Relaxed surfaces of K2Th2Se5 (Cmc21)

Miller indices refer to the conventional cell with roughly a = 4.2 Å, b = 18.1 Å, c = 15.6 Å. A slab's termination, or an adsorbate's site, needn't be the most stable one. Unless it was free, the lattice is the bulk crystal's, which may come from another functional.

A (001) slab (4 K, 10 Se and 4 Th atoms), relaxed in r2SCAN with the first 7 atoms held:
18
Lattice="4.2842 0 0 2.1421 9.0431 0 0 0 29.4411" pbc="T T F"
Se 4.284 8.112 11.881
Se 2.142 4.629 13.337
K 4.284 1.684 13.75
K 4.284 5.992 15.691
Se 2.142 0.198 15.871
Se 4.284 3.235 17.412
Th 4.284 0.309 17.793
Se 4.284 8.932 7.98
K 2.141 3.033 8.08
Se 2.145 5.801 9.543
Th 2.142 8.728 9.841
Se 4.283 2.492 10.47
Th 4.285 5.184 11.459
Se 2.143 6.553 18.223
Th 2.142 3.906 19.35
Se 2.144 0.891 19.825
Se 4.284 4.675 21.131
K 2.143 7.369 21.328

A (021) slab (8 K, 20 Se and 8 Th atoms), relaxed in r2SCAN with the first 14 atoms held:
36
Lattice="4.2842 0 0 2.1421 18.1713 0 0 0 30.4883" pbc="T T F"
Se 2.142 11.196 12.252
K 4.284 13.774 12.486
Th 4.284 9.584 13.305
K 4.284 5.263 13.486
Se 4.284 1.315 13.963
Th 4.284 17.506 14.344
Se 2.142 8.186 14.824
Se 2.142 15.599 14.835
Se 4.284 11.371 15.654
Se 2.142 4.164 15.831
Th 4.284 2.441 16.69
Se 2.142 0.424 17.131
Th 2.142 10.042 17.171
K 4.284 14.236 17.188
Se 2.142 6.806 7.712
Se 2.142 17.452 7.952
Th 4.284 15.883 8.995
Th 4.284 5.726 9.239
K 2.142 9.763 9.334
Se 2.142 13.966 9.47
Se 2.142 4.132 10.462
K 4.284 1.325 10.596
Se 4.284 7.789 11.116
Se 4.284 17.073 11.555
K 2.142 5.96 18.615
Se 4.284 8.689 18.605
Se 2.142 12.34 18.836
Se 4.284 3.471 19.325
K 4.284 0.102 20.659
Se 4.284 15.498 20.826
Th 2.142 13.579 21.304
K 2.142 9.38 21.406
Th 4.284 4.043 22.046
Se 2.142 6.003 22.03
Se 4.284 11.981 22.38
Se 2.142 2.209 22.604

A (114) slab (16 K, 40 Se and 16 Th atoms), relaxed in r2SCAN with the first 25 atoms held:
72
Lattice="9.2933 0 0 3.95 22.9452 0 0 0 27.7149" pbc="T T F"
K 9.944 4.398 11.655
Se 3.148 9.683 11.698
Th 4.279 12.398 11.756
Se 5.282 15.129 11.786
K 4.45 18.489 11.85
Se 4.391 21.897 12.23
Se 3.023 2.106 13.252
Th 6.989 22.145 13.388
Se 7.133 19.21 13.537
K 4.843 5.009 13.747
K 7.655 13.405 13.985
Se 9.869 21.952 14.178
Se 5.89 8.227 14.307
Se 9.595 16.127 14.33
Th 9.98 18.981 14.277
Se 8.004 4.588 14.392
Th 8.607 7.405 14.375
K 8.957 1.368 14.519
Se 9.705 10.168 14.472
Se 2.161 6.653 14.562
Th 3.292 9.369 14.62
Se 4.295 12.099 14.65
K 3.463 15.459 14.713
Se 3.404 18.867 15.094
Se 5.986 22.021 16.116
Se 5.492 2.712 7.899
K 6.929 11.448 8.095
Se 7.962 14.502 8.325
Se 11.851 16.111 8.307
K 9.65 18.849 8.356
Se 11.613 21.95 8.598
Th 7.915 1.756 8.733
Se 10.009 10.775 8.658
Se 4.135 12.778 8.823
Th 10.617 13.596 8.827
Th 5.314 15.583 8.981
Se 1.365 2.295 9.081
Se 6.315 18.119 9.075
K 5.525 21.436 9.106
K 2.101 7.501 9.258
Th 4.018 2.453 10.42
Se 3.839 5.218 10.678
Se 8.145 22.386 10.656
K 5.781 7.863 11.081
Se 6.971 2.001 11.347
Se 8.971 7.621 11.44
Se 6.856 11.231 11.365
K 8.337 16.626 11.405
Se 10.582 19.084 11.414
Th 9.574 10.424 11.521
Th 10.928 21.903 11.473
Se 10.673 13.243 11.631
Se 6.099 16.234 16.301
Th 6.045 19.205 16.275
K 3.752 1.946 16.942
K 6.768 10.261 16.983
Se 8.363 13.096 17.014
Se 8.895 18.867 16.99
Se 7.059 1.671 17.179
Th 7.641 4.306 17.2
Se 8.739 7.214 17.247
Se 4.87 5.173 17.343
Th 8.92 15.773 17.284
Th 2.301 6.33 17.388
Se 3.269 9.057 17.444
K 11.739 21.293 17.429
K 11.296 12.12 17.486
Se 1.065 3.903 18.067
Se 11.721 15.275 18.119
Th 4.957 16.319 18.854
Se 4.795 19.055 18.854
Se 7.487 15.844 19.791
